Relaxed crystal structures

NdNbO4 (C2/c), relaxed in HSE06:
{"group": "C2/c", "cell": {"a": 7.278, "b": 11.357, "c": 5.18, "beta": 131.62}, "sites": [["Nd", "4e", 0, 0.1286, 0.25], ["Nb", "4e", 0, 0.6072, 0.25], ["O", "8f", 0.151, 0.294, 0.6584], ["O", "8f", 0.2418, 0.4663, 0.1845]]}

NdPa2O6 (Immm), relaxed in HSE06:
{"group": "Immm", "cell": {"a": 3.874, "b": 11.517, "c": 5.488}, "sites": [["Nd", "2a", 0, 0, 0], ["Pa", "4g", 0, 0.3347, 0], ["O", "4j", 0.5, 0, 0.2658], ["O", "8l", 0, 0.173, 0.2572]]}

NdVO4 (I41/amd), relaxed in HSE06:
{"group": "I4_1/amd", "origin": 2, "cell": {"a": 7.358, "c": 6.415}, "sites": [["Nd", "4a", 0, 0.75, 0.125], ["V", "4b", 0, 0.25, 0.375], ["O", "16h", 0, 0.0719, 0.2068]]}

SrNdAlO4 (I4mm), relaxed in HSE06:
{"group": "I4mm", "cell": {"a": 3.73, "c": 12.348}, "sites": [["Sr", "2a", 0, 0, 0], ["Nd", "2a", 0, 0, 0.2833], ["Al", "2a", 0, 0, 0.639], ["O", "2a", 0, 0, 0.4785], ["O", "2a", 0, 0, 0.8044], ["O", "4b", 0, 0.5, 0.1495]]}

SrNdAlO4 (Cmcm), relaxed in HSE06:
{"group": "Cmcm", "cell": {"a": 5.262, "b": 12.437, "c": 5.261}, "sites": [["Sr", "4c", 0, 0.6041, 0.25], ["Nd", "4c", 0, 0.8874, 0.25], ["Al", "4c", 0, 0.2543, 0.25], ["O", "4c", 0, 0.4081, 0.25], ["O", "4c", 0, 0.0801, 0.25], ["O", "8d", 0.25, 0.25, 0]]}
